Relaxed surfaces of HfTa3N6 (P21/m)

Miller indices refer to the conventional cell with roughly a = 8.2 Å, b = 3.0 Å, c = 8.2 Å, beta = 90.5°. A slab's termination, or an adsorbate's site, needn't be the most stable one. Unless it was free, the lattice is the bulk crystal's, which may come from another functional.

A (013) slab (12 Hf, 72 N and 36 Ta atoms), relaxed in r2SCAN:
120
Lattice="8.2359 0 0 -0.0451 12.2162 0 0 0 26.1857" pbc="T T F"
N 1.481 2.758 6.945
N 2.697 8.488 6.969
Hf 2.53 1.172 7.623
Ta 8.104 3.397 7.694
N 6.165 4.425 7.696
Ta 4.244 9.428 7.719
N 3.714 11.459 7.67
N 0.372 5.486 7.759
Ta 1.495 7.206 7.759
N 7.21 1.553 7.902
N 5.256 7.5 7.89
N 6.136 10.293 8.001
N 1.002 11.738 8.082
N 3.065 5.618 8.246
N 4.335 2.028 8.311
N 8.039 8.111 8.305
Hf 5.573 0.153 8.43
Ta 4.379 4.088 8.407
Ta 6.683 6.332 8.518
Ta 8.06 10.247 8.492
Ta 0 1.077 9.509
Ta 4.014 7.049 9.575
N 3.791 9.291 9.637
Hf 2.548 11.221 9.615
N 2.09 1.191 9.715
N 0.271 3.297 9.689
Ta 1.597 5.051 9.674
N 1.89 7.219 9.724
N 5.173 5.267 9.881
N 7.223 11.506 9.902
N 3.109 3.644 10.2
N 0.97 9.784 10.169
N 6.079 7.795 10.315
N 4.503 11.963 10.337
N 6.385 1.838 10.442
N 7.871 5.783 10.352
Ta 4.297 1.851 10.46
Ta 8.114 7.933 10.468
Hf 5.676 10.062 10.553
Ta 6.66 3.999 10.736
Ta 1.568 2.744 11.535
Hf 2.562 8.912 11.577
Ta 3.915 4.967 11.674
Ta 0.109 11.093 11.703
N 0.313 1.02 11.803
N 1.81 4.972 11.765
N 3.748 7.063 11.751
N 2.15 11.225 11.82
N 5.061 3.114 11.923
N 7.272 9.259 11.883
N 3.144 1.412 12.236
N 0.951 7.49 12.247
N 7.885 3.509 12.356
N 6.038 5.522 12.372
N 4.479 9.684 12.354
Ta 8.102 5.691 12.505
Hf 5.654 7.781 12.541
Ta 4.265 11.799 12.471
N 6.381 11.771 12.477
Ta 6.63 1.717 12.624
Ta 1.605 0.549 13.562
Hf 2.537 6.701 13.645
N 1.81 2.711 13.708
Ta 3.925 2.683 13.714
Ta 0.089 8.791 13.681
N 3.712 4.798 13.831
N 2.153 8.96 13.814
N 0.306 10.973 13.83
N 7.239 6.992 13.939
N 5.092 0.853 13.95
N 0.919 5.223 14.302
N 3.13 11.368 14.263
N 7.923 1.246 14.383
N 6.041 3.257 14.366
N 4.443 7.419 14.435
N 6.381 9.51 14.421
Ta 8.082 3.389 14.483
Ta 4.275 9.515 14.512
Hf 5.629 5.57 14.608
Ta 6.622 11.738 14.65
Ta 1.531 10.483 15.45
Hf 2.515 4.42 15.633
N 1.85 0.428 15.744
Ta 3.939 0.415 15.726
Ta 0.077 6.549 15.717
N 3.688 2.519 15.848
N 0.32 8.699 15.834
N 2.111 6.687 15.871
N 7.221 4.698 16.016
N 5.081 10.837 15.986
N 0.968 2.976 16.283
N 3.018 9.215 16.304
N 6.146 1.074 16.471
N 4.399 5.191 16.549
N 6.301 7.263 16.462
Ta 6.594 9.43 16.511
N 7.92 11.185 16.497
Hf 5.643 3.261 16.57
Ta 4.177 7.433 16.611
Ta 0 1.189 16.677
Ta 0.131 4.235 17.694
Ta 1.508 8.15 17.668
Hf 2.663 2.113 17.756
Ta 3.812 10.394 17.779
N 3.901 0.238 17.875
N 0.152 6.37 17.88
N 5.126 8.864 17.939
N 7.188 2.744 18.104
N 2.054 4.188 18.185
N 1.026 0.712 18.284
N 2.935 6.981 18.296
Ta 6.695 7.276 18.426
N 7.818 8.996 18.427
N 4.477 3.022 18.516
Ta 3.947 5.054 18.466
N 2.026 10.057 18.489
Ta 0.087 11.085 18.492
Hf 5.706 1.093 18.563
N 5.493 5.994 19.217
N 6.71 11.723 19.241

A (10-1) slab (4 Hf, 24 N and 12 Ta atoms), relaxed in r2SCAN:
40
Lattice="3.0374 0 0 0 11.5451 0 0 0 26.194" pbc="T T F"
N 0.759 9.281 7.575
N 2.278 6.665 7.902
N 0.759 0.449 8.263
Ta 2.278 10.451 8.513
N 0.759 3.191 8.741
Hf 2.278 4.802 8.724
Ta 0.759 7.685 8.756
Ta 2.278 1.664 9.154
N 0.759 9.585 9.854
N 0.759 5.472 10.051
N 2.278 0.091 10.517
N 2.278 7.624 10.492
N 2.278 2.487 11.152
Ta 0.759 3.907 11.356
Ta 2.278 9.534 11.373
Hf 0.759 0.937 11.908
Ta 0.759 6.769 11.86
N 2.278 5.185 12.195
N 0.759 10.404 12.596
N 2.278 8.048 12.828
N 0.759 3.357 13.366
N 2.278 1 13.598
N 0.759 6.219 13.999
Ta 2.278 4.635 14.334
Hf 2.278 10.467 14.286
Ta 0.759 1.871 14.821
Ta 2.278 7.497 14.838
N 0.759 8.917 15.042
N 0.759 3.78 15.702
N 0.759 11.313 15.677
N 2.278 5.932 16.143
N 2.278 1.819 16.34
Ta 0.759 9.74 17.04
Ta 2.278 3.72 17.438
Hf 0.759 6.602 17.47
N 2.278 8.213 17.453
Ta 0.759 0.953 17.682
N 2.278 10.955 17.931
N 0.759 4.74 18.292
N 2.278 2.123 18.619

A (101) slab (4 Hf, 24 N and 12 Ta atoms), relaxed in r2SCAN:
40
Lattice="3.0374 0 0 0 11.6093 0 0 0 25.8355" pbc="T T F"
N 2.278 9.379 7.546
N 2.278 5.779 7.636
N 2.278 3.196 8.096
Ta 2.278 7.689 8.396
Ta 0.759 1.857 8.468
Ta 0.759 4.857 8.617
N 2.278 0.408 8.699
Hf 0.759 10.268 8.836
N 0.759 6.706 9.633
N 2.278 8.952 9.998
N 0.759 2.317 10.279
N 2.278 4.704 10.432
N 0.759 11.013 11.031
Hf 2.278 0.982 11.223
Ta 2.278 6.841 11.179
Ta 0.759 3.876 11.707
Ta 2.278 9.801 11.903
N 0.759 8.221 11.98
N 0.759 5.9 12.456
N 0.759 1.893 12.608
N 2.278 3.841 13.227
N 2.278 11.444 13.379
Ta 0.759 7.543 13.933
N 2.278 9.123 13.855
Ta 2.278 1.858 14.128
Hf 0.759 4.753 14.612
Ta 0.759 10.503 14.657
N 2.278 6.331 14.805
N 0.759 1.03 15.403
N 2.278 3.418 15.557
N 0.759 8.392 15.837
N 2.278 10.638 16.202
Hf 2.278 7.076 16.999
N 0.759 5.327 17.136
Ta 2.278 0.878 17.218
Ta 2.278 3.878 17.368
Ta 0.759 9.655 17.44
N 0.759 2.539 17.74
N 0.759 11.565 18.199
N 0.759 7.965 18.289

A (100) slab (8 Hf, 48 N and 24 Ta atoms), relaxed in r2SCAN with the first 38 atoms held:
80
Lattice="6.0749 0 0 0 8.1365 0 0 0 31.4715" pbc="T T F"
N 0.759 3.616 12.231
N 3.797 3.616 12.231
N 2.278 7.109 12.871
N 5.316 7.109 12.871
Ta 0.759 5.583 13.081
Ta 3.797 5.583 13.081
Ta 2.278 2.554 13.296
Ta 5.316 2.554 13.296
N 0.759 1.027 13.506
N 3.797 1.027 13.506
N 2.278 4.52 14.146
N 5.316 4.52 14.146
Ta 2.278 0.048 14.789
Ta 5.316 0.048 14.789
N 0.759 6.615 15.033
N 3.797 6.615 15.033
N 2.278 2.361 15.348
N 5.316 2.361 15.348
Hf 0.759 4.031 15.736
Hf 3.797 4.031 15.736
N 0.759 0.447 16.336
N 3.797 0.447 16.336
N 2.278 5.191 16.923
N 5.316 5.191 16.923
Ta 0.759 6.653 17.138
Ta 3.797 6.653 17.138
Ta 2.278 1.529 17.475
Ta 5.316 1.529 17.475
N 0.759 2.991 17.689
N 3.797 2.991 17.689
N 2.278 7.735 18.276
N 5.316 7.735 18.276
Hf 2.278 4.151 18.877
Hf 5.316 4.151 18.877
N 0.759 5.821 19.264
N 3.797 5.821 19.264
N 2.278 1.567 19.579
N 5.316 1.567 19.579
Hf 3.797 4.244 7.697
N 0.759 0.267 8.19
N 3.797 0.476 8.165
N 2.371 5.452 8.316
N 5.223 5.452 8.316
Ta 0.759 6.512 9.034
Ta 3.797 6.872 9.086
Ta 2.169 1.328 9.233
Ta 5.424 1.328 9.233
N 3.797 3.017 9.242
N 0.759 2.879 9.341
N 2.253 7.63 10.171
N 5.341 7.63 10.171
Hf 2.267 3.996 10.615
Hf 5.327 3.996 10.615
N 0.759 5.567 10.826
N 3.797 5.676 10.984
N 2.315 1.595 11.322
N 5.279 1.595 11.322
Ta 0.759 0.112 11.592
Ta 3.797 8.111 11.695
Ta 0.759 0.012 19.811
Ta 3.797 8.098 19.849
N 0.759 3.679 20.437
N 3.797 3.677 20.504
N 2.31 7.12 21.175
N 5.283 7.12 21.175
Ta 0.759 5.606 21.305
Ta 3.797 5.503 21.438
Ta 2.279 2.587 21.519
Ta 5.315 2.587 21.519
N 0.759 1.094 21.579
N 3.797 1.13 21.651
N 2.196 4.617 22.436
N 5.398 4.617 22.436
Ta 2.269 0.109 23.035
Ta 5.325 0.109 23.035
N 2.127 2.146 23.516
N 5.466 2.146 23.516
N 0.759 7.191 23.609
Hf 0.759 3.613 23.828
N 3.797 7.374 23.782
